Relaxed structures: Zn0.5625Cd0.4375Se/Zn0.125Mg0.875Se on Zn0.75Cd0.25Se(001)

Each layer is strained to the substrate's lattice, and an alloy is one quasirandom cell.

Bulk Zn0.125Mg0.875Se, strained in its (001) plane (14 Mg, 16 Se and 2 Zn atoms), relaxed in r2SCAN+rVV10:
32
Lattice="8.1515 0 0 0 8.1515 0 0 0 12.1516" pbc="T T T"
Mg 4.08 0.01 0.761
Zn 8.129 0.022 0.783
Mg 4.096 4.069 0.766
Mg 8.144 4.071 0.801
Se 1.979 0.003 2.216
Se 6.159 0.055 2.276
Se 6.11 4.012 2.337
Se 2.052 4.081 2.274
Mg 2.03 2.031 3.766
Zn 6.129 2.018 3.784
Mg 2.021 6.129 3.769
Mg 6.114 6.12 3.776
Se 4.132 2.021 5.242
Se 8.101 2.036 5.259
Se 4.067 6.109 5.298
Se 8.147 6.114 5.309
Mg 4.083 0.001 6.817
Mg 8.142 0.007 6.818
Mg 4.1 4.052 6.821
Mg 8.147 4.067 6.821
Se 2.035 0.017 8.341
Se 2.039 4.083 8.356
Se 6.129 4.067 8.377
Se 6.114 8.143 8.353
Mg 2.031 2.04 9.891
Mg 6.139 2.013 9.895
Mg 2.01 6.14 9.897
Mg 6.121 6.12 9.896
Se 4.084 2.041 11.388
Se 4.073 6.114 11.402
Se 0.006 1.992 11.458
Se 8.134 6.174 11.478

A superlattice of the two layers (11 Cd, 20 Mg, 48 Se and 17 Zn atoms), relaxed in r2SCAN:
96
Lattice="8.1515 0 0 0 8.1515 0 0 0 36.0994" pbc="T T T"
Zn 0.01 0.026 0.62
Zn 4.065 0.038 0.596
Cd 4.055 4.042 0.629
Zn 0.007 4.034 0.668
Se 6.104 0.009 1.95
Se 2.045 0.106 2.015
Se 6.206 4.079 2.126
Se 1.936 3.959 2.194
Zn 2.017 1.965 3.627
Cd 2.024 6.17 3.633
Cd 6.115 1.978 3.686
Cd 6.122 6.187 3.678
Se 0.124 1.909 5.177
Se 3.937 1.925 5.159
Se 0.011 6.22 5.32
Se 4.059 6.221 5.301
Zn 0.037 0.036 6.749
Zn 4.023 0.043 6.745
Cd 0.049 4.02 6.74
Cd 4.022 4.028 6.74
Se 6.115 0.126 8.078
Se 2.02 0.009 8.214
Se 6.112 3.964 8.317
Se 2.035 4.082 8.452
Zn 2.018 1.979 9.71
Zn 6.135 1.97 9.703
Zn 2.016 6.188 9.712
Cd 6.143 6.193 9.702
Se 4.074 1.909 11.047
Se 0.003 2.007 11.133
Se 3.962 6.236 11.17
Se 0.119 6.127 11.259
Zn 0.036 0.032 12.604
Zn 4.027 0.04 12.614
Zn 0.046 4.028 12.57
Cd 4.025 4.032 12.595
Se 6.111 0.008 13.908
Se 6.232 4.078 14.006
Se 2.028 0.114 14.06
Se 1.912 3.956 14.162
Zn 1.991 1.998 15.634
Cd 6.143 2.007 15.613
Cd 1.998 6.144 15.625
Cd 6.154 6.157 15.6
Se 3.968 2.04 17.088
Se 0.092 1.966 17.198
Se 4.092 6.111 17.218
Se 8.135 6.18 17.327
Zn 0.007 0.038 18.724
Mg 4.075 0.041 18.665
Mg 0.004 4.036 18.703
Mg 4.075 4.036 18.669
Se 2.004 0.008 20.155
Se 6.158 0.077 20.175
Se 6.106 4.002 20.218
Se 2.05 4.072 20.194
Mg 2.034 2.032 21.69
Zn 6.127 2.028 21.691
Mg 2.031 6.124 21.682
Mg 6.123 6.123 21.657
Se 4.134 2.031 23.152
Se 8.1 2.04 23.164
Se 4.084 6.115 23.187
Se 8.145 6.114 23.199
Mg 4.09 0.004 24.703
Mg 8.139 0.007 24.706
Mg 4.093 4.067 24.708
Mg 8.141 4.071 24.712
Se 2.039 0.007 26.223
Se 2.037 4.076 26.239
Se 6.114 8.149 26.243
Se 6.12 4.075 26.258
Mg 2.033 2.032 27.769
Mg 6.124 2.026 27.773
Mg 2.028 6.128 27.775
Mg 6.12 6.122 27.777
Se 0 1.997 29.318
Se 4.08 2.043 29.28
Se 4.081 6.109 29.294
Se 8.143 6.16 29.332
Mg 4.095 0.009 30.801
Zn 8.139 0.012 30.775
Mg 4.097 4.067 30.819
Mg 8.139 4.069 30.815
Se 1.969 8.145 32.217
Se 6.193 0.037 32.289
Se 2.038 4.085 32.304
Se 6.123 4.035 32.379
Mg 1.997 2.014 33.758
Zn 6.161 2.008 33.776
Mg 1.996 6.141 33.788
Mg 6.162 6.137 33.838
Se 4.127 1.931 35.153
Se 8.105 2.045 35.299
Se 4.056 6.222 35.256
Se 0.028 6.094 35.403
